Relaxed structures from a DFT study of NiCp2 adsorbed on Ni/Si-terminated NiSi(111)

They can include metastable forms and reference structures, such as a clean host or a free molecule. Learned potentials proposed many of the starting structures, and made any amorphous part.

A slab (C10H10Ni57Si64), relaxed in rev-vdW-DF2 with the first 68 atoms held:
141
Lattice="12.7812 0 0 -2.3901 12.0786 0 0 0 27.5" pbc="T T F"
Si 12.391 1.375 6
Si 5.402 4.395 6
Si 11.195 7.415 6
Si 4.207 10.434 6
Ni 7.761 0.351 6.214
Ni 0.773 3.371 6.214
Ni 6.566 6.391 6.214
Ni -0.422 9.41 6.214
Si 2.795 2.331 6.349
Si 8.588 5.351 6.349
Si 1.6 8.37 6.349
Si 7.393 11.39 6.349
Si 8.068 2.721 6.425
Si 1.08 5.741 6.425
Si 6.873 8.76 6.425
Si -0.115 11.78 6.425
Ni 10.09 1.681 6.56
Ni 3.102 4.701 6.56
Ni 8.895 7.721 6.56
Ni 1.907 10.74 6.56
Si 5.46 0.657 6.774
Si 11.253 3.677 6.774
Si 4.265 6.697 6.774
Si 10.058 9.716 6.774
Ni 4.741 2.824 7.511
Ni 10.534 5.844 7.511
Ni 3.546 8.863 7.511
Ni 9.339 11.883 7.511
Ni 1.213 1.257 7.78
Ni 7.007 4.277 7.78
Ni 0.018 7.296 7.78
Ni 5.811 10.316 7.78
Si 7.483 0.404 8.517
Si 0.494 3.424 8.517
Si 6.288 6.443 8.517
Si -0.701 9.463 8.517
Ni 8.646 2.4 8.731
Ni 1.658 5.42 8.731
Ni 7.451 8.439 8.731
Ni 0.463 11.459 8.731
Si 10.668 1.36 8.866
Si 3.16 1.75 8.942
Si 3.68 4.379 8.866
Si 8.953 4.77 8.942
Si 9.473 7.399 8.866
Si 1.965 7.789 8.942
Si 2.485 10.419 8.866
Si 7.758 10.809 8.942
Ni 5.182 0.71 9.077
Ni 10.975 3.73 9.077
Ni 3.987 6.749 9.077
Ni 9.78 9.769 9.077
Si 6.345 2.706 9.291
Si -0.643 5.725 9.291
Si 5.15 8.745 9.291
Si -1.838 11.765 9.291
Ni -0.167 1.853 10.028
Ni 5.627 4.873 10.028
Ni -1.362 7.892 10.028
Ni 4.432 10.912 10.028
Ni 9.087 0.286 10.296
Ni 2.099 3.305 10.296
Ni 7.892 6.325 10.296
Ni 0.903 9.345 10.296
Si 8.368 2.453 11.033
Si 1.38 5.472 11.033
Si 7.173 8.492 11.033
Si 0.185 11.512 11.033
Ni 3.731 1.419 11.233
Ni 2.546 7.468 11.235
Ni 8.332 10.477 11.215
Ni 9.51 4.465 11.261
Si 5.736 0.345 11.416
Si 11.52 3.385 11.416
Si 4.551 6.411 11.401
Si 10.353 9.428 11.417
Si 11.008 0.776 11.501
Si 4.045 3.781 11.45
Si 9.826 6.825 11.473
Si 2.858 9.803 11.508
Ni 6.058 2.724 11.57
Ni -0.936 5.769 11.586
Ni 4.892 8.774 11.588
Ni -2.134 11.801 11.574
Si 1.442 1.718 11.788
Si 7.225 4.741 11.767
Si 0.263 7.758 11.789
Si 6.042 10.794 11.767
Ni 7.67 0.901 12.532
Ni 0.683 3.893 12.525
Ni 6.449 6.952 12.621
Ni -0.482 9.937 12.551
Ni 2.91 5.285 12.805
Ni 8.73 8.387 12.838
Ni 9.928 2.36 12.87
Ni 1.767 11.345 12.857
Si 3.388 1.307 13.634
Si 2.314 7.375 13.642
Si 7.995 10.447 13.602
Ni 11.489 0.467 13.73
Ni 4.489 3.413 13.67
Si 9.164 4.426 13.668
Ni 10.291 6.505 13.701
Ni 3.425 9.461 13.759
Si 6.424 2.319 13.944
Ni 6.81 4.601 13.931
Si -0.561 5.351 13.944
Si 4.837 5.758 13.897
Ni 5.647 10.757 13.929
Si -1.767 11.378 13.939
Ni 1.035 1.581 13.977
Si 11.896 2.843 14.026
Ni -0.113 7.627 13.978
Si 10.707 8.852 14.007
Si 3.689 11.891 14.031
Si 9.27 0.559 14.238
Si 2.278 3.49 14.226
Si 5.507 8.47 14.159
Si 1.168 9.517 14.219
Si 8.06 6.634 14.264
C 6.214 8.045 15.996
C 7.481 7.143 16.057
H 5.339 7.571 16.471
H 7.291 6.195 16.584
C 6.651 9.31 16.683
C 8.082 9.379 16.746
H 6.002 10.188 16.727
C 8.498 8.009 16.765
H 8.706 10.271 16.818
H 9.538 7.692 16.875
Ni 7.456 8.587 18.378
H 5.391 7.074 19.641
C 6.264 7.69 19.844
H 7.953 6.217 19.854
C 7.607 7.242 19.955
C 6.273 9.116 20.02
H 5.402 9.765 19.97
C 8.439 8.385 20.246
C 7.608 9.531 20.315
H 9.517 8.362 20.388
H 7.933 10.551 20.501

A slab (C10H10Ni57Si64), relaxed in rev-vdW-DF2 with the first 68 atoms held:
141
Lattice="12.7812 0 0 -2.3901 12.0786 0 0 0 27.5" pbc="T T F"
Si 12.391 1.375 6
Si 5.402 4.395 6
Si 11.195 7.415 6
Si 4.207 10.434 6
Ni 7.761 0.351 6.214
Ni 0.773 3.371 6.214
Ni 6.566 6.391 6.214
Ni -0.422 9.41 6.214
Si 2.795 2.331 6.349
Si 8.588 5.351 6.349
Si 1.6 8.37 6.349
Si 7.393 11.39 6.349
Si 8.068 2.721 6.425
Si 1.08 5.741 6.425
Si 6.873 8.76 6.425
Si -0.115 11.78 6.425
Ni 10.09 1.681 6.56
Ni 3.102 4.701 6.56
Ni 8.895 7.721 6.56
Ni 1.907 10.74 6.56
Si 5.46 0.657 6.774
Si 11.253 3.677 6.774
Si 4.265 6.697 6.774
Si 10.058 9.716 6.774
Ni 4.741 2.824 7.511
Ni 10.534 5.844 7.511
Ni 3.546 8.863 7.511
Ni 9.339 11.883 7.511
Ni 1.213 1.257 7.78
Ni 7.007 4.277 7.78
Ni 0.018 7.296 7.78
Ni 5.811 10.316 7.78
Si 7.483 0.404 8.517
Si 0.494 3.424 8.517
Si 6.288 6.443 8.517
Si -0.701 9.463 8.517
Ni 8.646 2.4 8.731
Ni 1.658 5.42 8.731
Ni 7.451 8.439 8.731
Ni 0.463 11.459 8.731
Si 10.668 1.36 8.866
Si 3.16 1.75 8.942
Si 3.68 4.379 8.866
Si 8.953 4.77 8.942
Si 9.473 7.399 8.866
Si 1.965 7.789 8.942
Si 2.485 10.419 8.866
Si 7.758 10.809 8.942
Ni 5.182 0.71 9.077
Ni 10.975 3.73 9.077
Ni 3.987 6.749 9.077
Ni 9.78 9.769 9.077
Si 6.345 2.706 9.291
Si -0.643 5.725 9.291
Si 5.15 8.745 9.291
Si -1.838 11.765 9.291
Ni -0.167 1.853 10.028
Ni 5.627 4.873 10.028
Ni -1.362 7.892 10.028
Ni 4.432 10.912 10.028
Ni 9.087 0.286 10.296
Ni 2.099 3.305 10.296
Ni 7.892 6.325 10.296
Ni 0.903 9.345 10.296
Si 8.368 2.453 11.033
Si 1.38 5.472 11.033
Si 7.173 8.492 11.033
Si 0.185 11.512 11.033
Ni 3.731 1.419 11.233
Ni 2.546 7.468 11.235
Ni 8.332 10.477 11.215
Ni 9.51 4.465 11.261
Si 5.736 0.345 11.416
Si 11.52 3.385 11.416
Si 4.551 6.411 11.401
Si 10.353 9.428 11.417
Si 11.008 0.776 11.501
Si 4.045 3.781 11.45
Si 9.826 6.825 11.474
Si 2.858 9.803 11.508
Ni 6.058 2.724 11.57
Ni -0.936 5.769 11.586
Ni 4.892 8.774 11.588
Ni -2.134 11.801 11.574
Si 1.442 1.718 11.788
Si 7.224 4.741 11.767
Si 0.263 7.758 11.789
Si 6.042 10.794 11.767
Ni 7.67 0.901 12.532
Ni 0.683 3.893 12.525
Ni 6.449 6.953 12.621
Ni -0.482 9.938 12.551
Ni 2.91 5.286 12.805
Ni 8.729 8.388 12.838
Ni 9.928 2.36 12.87
Ni 1.767 11.345 12.857
Si 3.388 1.308 13.633
Si 2.314 7.375 13.642
Si 7.995 10.447 13.602
Ni 11.489 0.468 13.73
Ni 4.489 3.414 13.67
Si 9.164 4.426 13.668
Ni 10.291 6.505 13.701
Ni 3.425 9.461 13.759
Si 6.425 2.32 13.944
Ni 6.81 4.602 13.932
Si -0.561 5.352 13.944
Si 4.837 5.759 13.898
Ni 5.647 10.757 13.929
Si -1.767 11.378 13.939
Ni 1.035 1.581 13.977
Si 11.896 2.843 14.026
Ni -0.113 7.627 13.978
Si 10.707 8.853 14.007
Si 3.689 11.891 14.031
Si 9.27 0.559 14.238
Si 2.279 3.49 14.226
Si 5.507 8.47 14.159
Si 1.168 9.517 14.219
Si 8.06 6.635 14.265
C 6.214 8.048 15.997
C 7.482 7.147 16.057
H 5.34 7.574 16.473
H 7.293 6.2 16.587
C 6.652 9.315 16.681
C 8.083 9.384 16.742
H 6.003 10.192 16.724
C 8.499 8.014 16.763
H 8.707 10.276 16.812
H 9.539 7.698 16.873
Ni 7.458 8.595 18.376
H 5.577 6.855 19.641
C 6.361 7.579 19.843
H 8.223 6.331 19.903
H 5.249 9.533 19.907
C 7.751 7.307 19.98
C 6.192 8.996 19.984
C 8.43 8.546 20.269
C 7.463 9.581 20.291
H 9.498 8.659 20.431
H 7.654 10.637 20.461

A slab (C10H10Ni57Si64), relaxed in rev-vdW-DF2 with the first 68 atoms held:
141
Lattice="12.7812 0 0 -2.3901 12.0786 0 0 0 27.5" pbc="T T F"
Si 12.391 1.375 6
Si 5.402 4.395 6
Si 11.195 7.415 6
Si 4.207 10.434 6
Ni 7.761 0.351 6.214
Ni 0.773 3.371 6.214
Ni 6.566 6.391 6.214
Ni -0.422 9.41 6.214
Si 2.795 2.331 6.349
Si 8.588 5.351 6.349
Si 1.6 8.37 6.349
Si 7.393 11.39 6.349
Si 8.068 2.721 6.425
Si 1.08 5.741 6.425
Si 6.873 8.76 6.425
Si -0.115 11.78 6.425
Ni 10.09 1.681 6.56
Ni 3.102 4.701 6.56
Ni 8.895 7.721 6.56
Ni 1.907 10.74 6.56
Si 5.46 0.657 6.774
Si 11.253 3.677 6.774
Si 4.265 6.697 6.774
Si 10.058 9.716 6.774
Ni 4.741 2.824 7.511
Ni 10.534 5.844 7.511
Ni 3.546 8.863 7.511
Ni 9.339 11.883 7.511
Ni 1.213 1.257 7.78
Ni 7.007 4.277 7.78
Ni 0.018 7.296 7.78
Ni 5.811 10.316 7.78
Si 7.483 0.404 8.517
Si 0.494 3.424 8.517
Si 6.288 6.443 8.517
Si -0.701 9.463 8.517
Ni 8.646 2.4 8.731
Ni 1.658 5.42 8.731
Ni 7.451 8.439 8.731
Ni 0.463 11.459 8.731
Si 10.668 1.36 8.866
Si 3.16 1.75 8.942
Si 3.68 4.379 8.866
Si 8.953 4.77 8.942
Si 9.473 7.399 8.866
Si 1.965 7.789 8.942
Si 2.485 10.419 8.866
Si 7.758 10.809 8.942
Ni 5.182 0.71 9.077
Ni 10.975 3.73 9.077
Ni 3.987 6.749 9.077
Ni 9.78 9.769 9.077
Si 6.345 2.706 9.291
Si -0.643 5.725 9.291
Si 5.15 8.745 9.291
Si -1.838 11.765 9.291
Ni -0.167 1.853 10.028
Ni 5.627 4.873 10.028
Ni -1.362 7.892 10.028
Ni 4.432 10.912 10.028
Ni 9.087 0.286 10.296
Ni 2.099 3.305 10.296
Ni 7.892 6.325 10.296
Ni 0.903 9.345 10.296
Si 8.368 2.453 11.033
Si 1.38 5.472 11.033
Si 7.173 8.492 11.033
Si 0.185 11.512 11.033
Ni 3.732 1.417 11.23
Ni 2.544 7.47 11.235
Ni 8.333 10.481 11.219
Ni 9.51 4.467 11.263
Si 5.738 0.346 11.417
Si 11.52 3.385 11.418
Si 4.551 6.416 11.391
Si 10.355 9.431 11.415
Si 11.007 0.78 11.499
Si 4.042 3.78 11.451
Si 9.828 6.825 11.472
Si 2.857 9.805 11.507
Ni 6.056 2.724 11.568
Ni -0.935 5.769 11.586
Ni 4.892 8.777 11.59
Ni -2.133 11.804 11.572
Si 1.443 1.719 11.788
Si 7.225 4.74 11.769
Si 0.26 7.76 11.789
Si 6.043 10.796 11.773
Ni 7.67 0.903 12.535
Ni 0.684 3.893 12.525
Ni 6.447 6.954 12.628
Ni -0.482 9.939 12.552
Ni 2.905 5.287 12.805
Ni 8.736 8.39 12.826
Ni 9.928 2.361 12.875
Ni 1.768 11.347 12.859
Si 3.393 1.314 13.631
Si 2.311 7.377 13.64
Si 8.001 10.445 13.608
Ni 11.493 0.47 13.726
Ni 4.489 3.42 13.674
Si 9.16 4.433 13.671
Ni 10.292 6.508 13.702
Ni 3.415 9.466 13.758
Si 6.425 2.325 13.945
Ni 6.812 4.612 13.937
Si -0.563 5.349 13.946
Si 4.835 5.76 13.87
Ni 5.649 10.744 13.938
Si -1.761 11.383 13.936
Ni 1.039 1.585 13.977
Si 11.898 2.844 14.028
Ni -0.112 7.625 13.979
Si 10.709 8.854 14.007
Si 3.693 11.888 14.03
Si 9.274 0.546 14.234
Si 2.278 3.494 14.233
Si 5.465 8.451 14.161
Si 1.162 9.52 14.224
Si 8.063 6.655 14.264
C 7.516 7.239 16.044
C 6.194 8.055 15.993
H 8.361 7.846 16.408
H 6.327 9.074 16.387
C 5.231 7.228 16.802
C 7.174 6.074 16.941
H 4.17 7.48 16.865
C 5.751 5.907 17.01
H 7.884 5.262 17.117
H 5.193 4.992 17.21
Ni 6.296 6.986 18.495
H 7.249 9.527 19.396
C 6.894 8.56 19.744
H 8.761 7.323 19.846
H 4.671 8.859 19.899
C 7.685 7.402 19.979
C 5.531 8.203 20.01
C 6.819 6.35 20.454
C 5.496 6.854 20.49
H 7.134 5.346 20.726
H 4.606 6.305 20.784

A slab (C10H10Ni57Si64), relaxed in rev-vdW-DF2 with the first 68 atoms held:
141
Lattice="12.7812 0 0 -2.3901 12.0786 0 0 0 27.5" pbc="T T F"
Si 12.391 1.375 6
Si 5.402 4.395 6
Si 11.195 7.415 6
Si 4.207 10.434 6
Ni 7.761 0.351 6.214
Ni 0.773 3.371 6.214
Ni 6.566 6.391 6.214
Ni -0.422 9.41 6.214
Si 2.795 2.331 6.349
Si 8.588 5.351 6.349
Si 1.6 8.37 6.349
Si 7.393 11.39 6.349
Si 8.068 2.721 6.425
Si 1.08 5.741 6.425
Si 6.873 8.76 6.425
Si -0.115 11.78 6.425
Ni 10.09 1.681 6.56
Ni 3.102 4.701 6.56
Ni 8.895 7.721 6.56
Ni 1.907 10.74 6.56
Si 5.46 0.657 6.774
Si 11.253 3.677 6.774
Si 4.265 6.697 6.774
Si 10.058 9.716 6.774
Ni 4.741 2.824 7.511
Ni 10.534 5.844 7.511
Ni 3.546 8.863 7.511
Ni 9.339 11.883 7.511
Ni 1.213 1.257 7.78
Ni 7.007 4.277 7.78
Ni 0.018 7.296 7.78
Ni 5.811 10.316 7.78
Si 7.483 0.404 8.517
Si 0.494 3.424 8.517
Si 6.288 6.443 8.517
Si -0.701 9.463 8.517
Ni 8.646 2.4 8.731
Ni 1.658 5.42 8.731
Ni 7.451 8.439 8.731
Ni 0.463 11.459 8.731
Si 10.668 1.36 8.866
Si 3.16 1.75 8.942
Si 3.68 4.379 8.866
Si 8.953 4.77 8.942
Si 9.473 7.399 8.866
Si 1.965 7.789 8.942
Si 2.485 10.419 8.866
Si 7.758 10.809 8.942
Ni 5.182 0.71 9.077
Ni 10.975 3.73 9.077
Ni 3.987 6.749 9.077
Ni 9.78 9.769 9.077
Si 6.345 2.706 9.291
Si -0.643 5.725 9.291
Si 5.15 8.745 9.291
Si -1.838 11.765 9.291
Ni -0.167 1.853 10.028
Ni 5.627 4.873 10.028
Ni -1.362 7.892 10.028
Ni 4.432 10.912 10.028
Ni 9.087 0.286 10.296
Ni 2.099 3.305 10.296
Ni 7.892 6.325 10.296
Ni 0.903 9.345 10.296
Si 8.368 2.453 11.033
Si 1.38 5.472 11.033
Si 7.173 8.492 11.033
Si 0.185 11.512 11.033
Ni 3.729 1.42 11.231
Ni 9.534 4.452 11.22
Ni 2.541 7.463 11.214
Ni 8.327 10.48 11.225
Si 5.742 0.353 11.415
Si 11.543 3.385 11.409
Si 4.539 6.402 11.431
Si 10.341 9.422 11.415
Si 11.021 0.766 11.485
Si 4.033 3.79 11.456
Si 9.833 6.819 11.478
Si 2.845 9.813 11.476
Ni 6.058 2.728 11.57
Ni -0.932 5.766 11.58
Ni 4.878 8.771 11.589
Ni -2.129 11.795 11.571
Si 7.249 4.731 11.747
Si 1.435 1.721 11.793
Si 0.263 7.761 11.795
Si 6.042 10.795 11.77
Ni 7.678 0.9 12.534
Ni 0.7 3.905 12.538
Ni -0.497 9.942 12.544
Ni 6.402 6.949 12.677
Ni 9.954 2.329 12.842
Ni 1.752 11.368 12.834
Ni 2.944 5.315 12.851
Ni 8.734 8.379 12.85
Si 3.39 1.325 13.628
Si 9.228 4.353 13.628
Si 2.272 7.401 13.612
Si 7.98 10.439 13.627
Ni 11.506 0.461 13.719
Ni 4.503 3.418 13.669
Ni 10.318 6.49 13.715
Ni 3.37 9.518 13.693
Ni 6.859 4.556 13.905
Si -0.51 5.371 13.945
Ni 5.651 10.793 13.944
Si -1.741 11.397 13.94
Ni 1.053 1.6 13.988
Si 6.415 2.301 13.955
Si 11.906 2.842 14.017
Ni -0.128 7.65 13.98
Si 10.704 8.869 14.009
Si 3.678 11.901 14.026
Si 4.853 5.691 14.089
Si 8.114 6.492 14.109
Si 5.439 8.562 14.066
Si 9.295 0.57 14.24
Si 2.305 3.516 14.246
Si 1.141 9.545 14.22
C 4.783 6.43 15.918
C 5.339 7.876 15.922
H 3.733 6.362 16.242
H 4.639 8.606 16.36
C 6.626 7.777 16.685
C 5.75 5.685 16.799
H 7.326 8.613 16.752
C 6.996 6.4 16.873
H 5.668 4.607 16.956
H 7.984 5.999 17.097
Ni 5.922 6.926 18.371
H 3.942 8.742 19.335
H 3.52 6.08 19.606
C 4.67 8.004 19.658
C 4.451 6.607 19.799
C 6.045 8.257 19.988
H 6.534 9.228 19.958
C 5.68 6.004 20.256
C 6.649 7.03 20.399
H 5.829 4.947 20.459
H 7.681 6.901 20.715
